Relaxed structures: Fm-3m NdS(100) on C2/c Li3TaO4(010)

4 cells of NdS(100) on 1 of Li3TaO4(010), with [01-1] along [100]; the film is strained by +3.9% and +1.5% in the plane and −0.6% along its normal. The learned potential PET-MAD placed the film on the substrate, for up to three pairs of terminations. DFT then relaxed up to 6 Å on each side of the interface, with the rest of the substrate held and the rest of the film rigid, and the same atoms of each slab alone.

The interface (60 Li, 20 Nd, 80 O, 20 S and 20 Ta atoms), relaxed in r2SCAN+rVV10:
200
Lattice="8.4308 0 0 4.2121 8.2308 0 0 0 48" pbc="T T F"
Li 6.314 0.913 7.032
O 8.429 0.873 6.955
O 2.108 3.236 6.964
Li 4.226 3.198 7.029
O 4.039 5.245 7.007
Li 6.571 5.161 7.05
O 10.707 7.101 7.02
Li 2.051 1.213 7.066
Li 8.49 2.894 7.068
O 8.568 5.262 7.079
O 6.186 7.084 7.08
Li 8.191 7.185 7.056
O 4.18 0.962 7.213
O 6.358 3.152 7.213
Ta 10.433 5.087 7.324
Ta 4.319 7.254 7.322
Ta 4.064 1.038 9.07
Ta 6.474 3.077 9.069
O 2.189 1.086 9.233
O 6.196 1.12 9.239
O 4.341 2.996 9.237
O 8.348 3.028 9.235
O 10.518 5.102 9.174
Li 8.421 5.227 9.249
O 4.232 7.241 9.172
Li 4.181 5.047 9.324
Li 6.33 7.115 9.25
Li 10.569 7.3 9.317
Li 8.619 1.042 9.423
Li 1.916 3.071 9.419
O 6.308 5.048 9.351
O 8.44 7.298 9.351
O 4.199 0.928 11.228
O 6.337 3.188 11.229
Li 10.711 5.147 11.181
Li 4.036 7.199 11.181
Li 2.057 0.946 11.272
Li 6.317 1.129 11.323
Li 4.22 2.987 11.323
Li 8.481 3.171 11.273
O 4.299 5.197 11.345
O 8.304 5.24 11.332
O 6.445 7.107 11.332
O 10.45 7.149 11.345
O 8.417 0.978 11.429
O 2.119 3.137 11.429
Ta 6.177 5.141 11.484
Ta 8.572 7.205 11.484
Ta 8.287 1.025 13.31
Ta 2.25 3.09 13.31
O 6.409 1.081 13.449
O 4.128 3.034 13.449
O 6.308 5.094 13.364
O 8.441 7.253 13.364
O 1.982 1.124 13.462
O 8.555 2.991 13.462
Li 8.371 5.061 13.52
Li 4.208 5.244 13.47
Li 10.541 7.102 13.47
Li 6.378 7.286 13.52
Li 4.389 1.033 13.641
Li 6.147 3.082 13.641
O 10.521 5.051 13.582
O 4.228 7.295 13.582
O 8.415 0.935 15.441
O 2.122 3.18 15.441
Li 6.496 5.149 15.382
Li 8.253 7.198 15.382
Li 6.265 0.945 15.503
Li 4.272 3.17 15.503
Li 2.102 1.129 15.553
Li 8.435 2.987 15.553
O 4.088 5.24 15.561
O 8.515 5.197 15.574
O 6.234 7.149 15.574
O 10.661 7.107 15.561
O 4.202 0.978 15.659
O 6.335 3.137 15.659
Ta 10.393 5.141 15.713
Ta 4.356 7.205 15.713
Ta 4.071 1.025 17.539
Ta 6.466 3.09 17.539
O 10.524 5.094 17.594
O 4.225 7.253 17.594
O 2.193 1.081 17.678
O 6.198 1.124 17.691
O 4.339 2.991 17.691
O 8.344 3.034 17.678
Li 4.156 5.061 17.749
Li 8.423 5.244 17.7
Li 6.326 7.102 17.7
Li 10.593 7.286 17.749
O 6.306 5.051 17.812
O 8.443 7.295 17.812
Li 8.605 1.033 17.87
Li 1.932 3.082 17.87
Li 10.711 5.149 19.611
Li 4.038 7.198 19.611
Li 2.05 0.945 19.733
O 4.2 0.935 19.67
O 6.337 3.18 19.67
Li 8.487 3.17 19.733
Li 6.317 1.129 19.782
Li 4.22 2.987 19.782
O 4.299 5.197 19.804
O 8.304 5.24 19.791
O 6.445 7.107 19.791
O 10.45 7.149 19.804
O 8.417 0.978 19.888
O 2.119 3.137 19.888
Ta 6.177 5.141 19.943
Ta 8.572 7.205 19.943
Ta 8.3 1.011 21.769
Ta 2.253 3.101 21.762
O 6.305 5.085 21.819
O 8.437 7.264 21.819
O 1.982 1.132 21.915
O 6.425 1.077 21.912
O 4.133 3.026 21.907
O 8.548 2.99 21.917
Li 4.22 5.263 21.942
Li 10.552 7.126 21.933
Li 8.351 5.066 21.977
O 10.528 5.061 22.008
Li 6.355 7.281 21.986
Li 4.403 1.032 22.099
Li 6.186 3.081 22.077
O 4.243 7.301 22.074
Li 8.211 7.209 23.766
O 8.437 0.946 23.933
Li 8.417 3.017 23.895
O 2.122 3.202 23.867
Li 4.271 3.178 23.861
Li 6.273 0.966 24.032
Li 2.134 1.168 24.047
Li 6.472 5.127 23.983
O 8.506 5.21 24.028
O 4.095 5.252 24.04
O 10.678 7.122 24.038
O 6.234 7.162 24.055
O 4.192 0.971 24.161
O 6.381 3.071 24.158
Ta 10.388 5.164 24.158
Ta 4.37 7.226 24.236
Ta 4.081 0.978 26.044
O 6.138 1.103 26.023
O 2.233 1.277 26.02
Ta 6.418 3.126 26.04
O 6.288 5.001 26.039
O 10.499 5.072 26.003
O 4.264 7.262 26.143
Li 4.17 5.066 26.23
Li 8.394 5.303 26.215
Li 6.338 6.92 26.246
Li 8.746 1.077 26.292
Li 10.59 7.35 26.262
Li 1.865 3.16 26.412
O 4.434 2.966 26.577
O 8.246 3.025 26.602
O 8.341 7.376 26.603
S 2.039 1.044 29.057
S 6.357 0.981 29.052
S 10.526 5.118 29.069
S 6.293 5.179 29.076
Nd 8.411 7.302 29.149
Nd 4.284 2.975 29.162
Nd 8.339 3.056 29.178
Nd 4.186 7.225 29.21
Nd 2.103 1.022 31.93
Nd 6.293 1.027 31.918
Nd 6.304 5.122 31.949
S 4.189 3.089 31.982
S 8.42 3.08 31.986
Nd 10.528 5.143 31.955
S 4.202 7.198 31.976
S 8.413 7.183 31.975
S 2.095 1.023 34.805
S 6.31 1.023 34.805
Nd 4.201 3.081 34.805
Nd 8.417 3.081 34.805
S 6.308 5.138 34.805
S 10.524 5.138 34.805
Nd 4.2 7.196 34.805
Nd 8.415 7.196 34.805
Nd 2.097 1.029 37.744
Nd 6.312 1.029 37.744
S 4.201 3.086 37.722
S 8.416 3.086 37.722
Nd 6.311 5.144 37.744
Nd 10.526 5.144 37.744
S 4.199 7.202 37.722
S 8.414 7.202 37.722
Nd 4.2 3.087 40.527
Nd 8.415 3.087 40.527
Nd 4.198 7.202 40.527
Nd 8.414 7.202 40.527
S 2.093 1.029 40.773
S 6.309 1.029 40.773
S 6.307 5.144 40.773
S 10.523 5.144 40.773

The slab of C2/c Li3TaO4(010) alone (60 Li, 80 O and 20 Ta atoms), relaxed in r2SCAN+rVV10:
160
Lattice="8.4308 0 0 4.2121 8.2308 0 0 0 33.6" pbc="T T F"
O 8.429 0.873 7.131
O 2.108 3.236 7.14
Li 6.314 0.913 7.208
Li 2.051 1.213 7.242
Li 8.49 2.894 7.244
Li 4.226 3.198 7.205
O 4.039 5.245 7.183
Li 6.571 5.161 7.226
O 10.707 7.101 7.196
Li 8.191 7.185 7.232
O 8.568 5.262 7.255
O 6.186 7.084 7.256
O 4.18 0.962 7.389
O 6.358 3.152 7.389
Ta 10.433 5.087 7.5
Ta 4.319 7.254 7.497
Ta 4.064 1.038 9.245
Ta 6.474 3.077 9.245
O 10.518 5.102 9.35
O 4.232 7.241 9.348
O 2.189 1.086 9.409
O 6.196 1.12 9.415
O 4.341 2.996 9.413
O 8.348 3.028 9.411
Li 8.421 5.227 9.425
Li 6.33 7.115 9.426
Li 4.181 5.047 9.5
O 6.308 5.048 9.527
O 8.44 7.298 9.527
Li 10.569 7.3 9.493
Li 8.619 1.042 9.599
Li 1.916 3.071 9.595
Li 2.057 0.946 11.448
O 4.199 0.928 11.404
O 6.337 3.188 11.405
Li 8.481 3.171 11.449
Li 10.711 5.147 11.357
Li 4.036 7.199 11.357
Li 6.317 1.129 11.499
Li 4.22 2.987 11.499
O 4.299 5.197 11.521
O 8.304 5.24 11.508
O 6.445 7.107 11.508
O 10.45 7.149 11.521
O 8.417 0.978 11.605
O 2.119 3.137 11.605
Ta 6.177 5.141 11.66
Ta 8.572 7.205 11.66
Ta 8.287 1.025 13.486
Ta 2.25 3.09 13.486
O 6.308 5.094 13.54
O 8.441 7.253 13.54
O 1.982 1.124 13.638
O 6.409 1.081 13.625
O 4.128 3.034 13.625
O 8.555 2.991 13.638
Li 4.208 5.244 13.646
Li 10.541 7.102 13.646
Li 8.371 5.061 13.696
Li 6.378 7.286 13.696
Li 4.389 1.033 13.817
Li 6.147 3.082 13.817
O 10.521 5.051 13.758
O 4.228 7.295 13.758
O 8.415 0.935 15.617
O 2.122 3.18 15.617
Li 6.496 5.149 15.558
Li 8.253 7.198 15.558
Li 6.265 0.945 15.679
Li 2.102 1.129 15.728
Li 8.435 2.987 15.728
Li 4.272 3.17 15.679
O 4.088 5.24 15.737
O 10.661 7.107 15.737
O 4.202 0.978 15.835
O 6.335 3.137 15.835
O 8.515 5.197 15.75
O 6.234 7.149 15.75
Ta 10.393 5.141 15.889
Ta 4.356 7.205 15.889
Ta 4.071 1.025 17.715
Ta 6.466 3.09 17.715
O 10.524 5.094 17.77
O 4.225 7.253 17.77
O 2.193 1.081 17.854
O 6.198 1.124 17.867
O 4.339 2.991 17.867
O 8.344 3.034 17.854
Li 4.156 5.061 17.925
Li 8.423 5.244 17.876
Li 6.326 7.102 17.876
Li 10.593 7.286 17.925
Li 8.605 1.033 18.046
Li 1.932 3.082 18.046
O 6.306 5.051 17.988
O 8.443 7.295 17.988
O 4.2 0.935 19.846
O 6.337 3.18 19.846
Li 10.711 5.149 19.787
Li 4.038 7.198 19.787
Li 2.05 0.945 19.909
Li 8.487 3.17 19.909
Li 6.317 1.129 19.958
Li 4.22 2.987 19.958
O 4.299 5.197 19.98
O 8.304 5.24 19.966
O 6.445 7.107 19.966
O 10.45 7.149 19.98
O 8.417 0.978 20.064
O 2.119 3.137 20.064
Ta 6.177 5.141 20.119
Ta 8.572 7.205 20.119
Ta 8.296 1.013 21.941
Ta 2.24 3.104 21.941
O 6.308 5.085 21.994
O 8.439 7.262 21.993
O 1.982 1.129 22.097
O 6.417 1.083 22.082
O 4.119 3.034 22.084
O 8.554 2.988 22.097
Li 4.201 5.238 22.103
Li 10.55 7.107 22.101
Li 4.382 1.039 22.236
Li 6.152 3.078 22.238
Li 8.375 5.055 22.151
O 10.517 5.051 22.207
O 4.23 7.296 22.207
Li 6.371 7.291 22.15
Li 6.506 5.155 24.006
Li 8.239 7.193 24.003
Li 6.291 0.931 24.104
O 8.422 0.929 24.085
O 2.112 3.189 24.086
Li 4.241 3.186 24.112
Li 2.097 1.123 24.181
Li 8.438 2.992 24.181
O 4.083 5.234 24.201
O 8.507 5.205 24.201
O 6.239 7.144 24.201
O 10.663 7.115 24.199
O 4.194 0.992 24.266
O 6.342 3.122 24.266
Ta 10.381 5.156 24.371
Ta 4.365 7.193 24.372
Ta 4.108 0.974 26.115
Ta 6.426 3.142 26.115
O 10.496 5.086 26.227
O 4.25 7.264 26.228
Li 8.685 1.045 26.393
O 6.138 1.137 26.443
O 2.248 1.151 26.363
O 4.392 2.982 26.431
O 8.287 2.966 26.361
Li 1.854 3.072 26.385
Li 4.196 5.023 26.411
Li 8.37 5.343 26.375
Li 6.377 7.003 26.376
Li 10.55 7.323 26.416
O 6.315 4.988 26.482
O 8.43 7.359 26.482

The strained slab of Fm-3m NdS(100) alone (20 Nd and 20 S atoms), relaxed in r2SCAN+rVV10:
40
Lattice="8.4308 0 0 4.2121 8.2308 0 0 0 25.6" pbc="T T F"
S 2.163 1.015 6.98
S 6.378 1.015 6.979
S 6.376 5.13 6.979
S 10.591 5.13 6.98
Nd 4.269 3.073 7.278
Nd 8.485 3.073 7.278
Nd 4.268 7.188 7.278
Nd 8.483 7.188 7.278
Nd 2.163 1.014 9.923
Nd 6.379 1.014 9.923
Nd 6.377 5.13 9.923
Nd 10.593 5.13 9.923
S 4.271 3.071 9.993
S 8.486 3.072 9.993
S 4.269 7.187 9.994
S 8.484 7.187 9.993
S 2.165 1.012 12.8
S 6.38 1.012 12.8
Nd 4.272 3.07 12.8
Nd 8.487 3.07 12.8
S 6.379 5.128 12.8
S 10.594 5.128 12.8
Nd 4.27 7.185 12.8
Nd 8.486 7.185 12.8
Nd 2.167 1.018 15.739
Nd 6.383 1.018 15.739
S 4.271 3.075 15.717
S 8.486 3.075 15.717
Nd 6.381 5.133 15.739
Nd 10.596 5.133 15.739
S 4.269 7.191 15.717
S 8.485 7.191 15.717
Nd 4.27 3.076 18.522
Nd 8.486 3.076 18.522
Nd 4.269 7.191 18.522
Nd 8.484 7.191 18.522
S 2.164 1.018 18.767
S 6.379 1.018 18.767
S 6.378 5.133 18.767
S 10.593 5.133 18.767
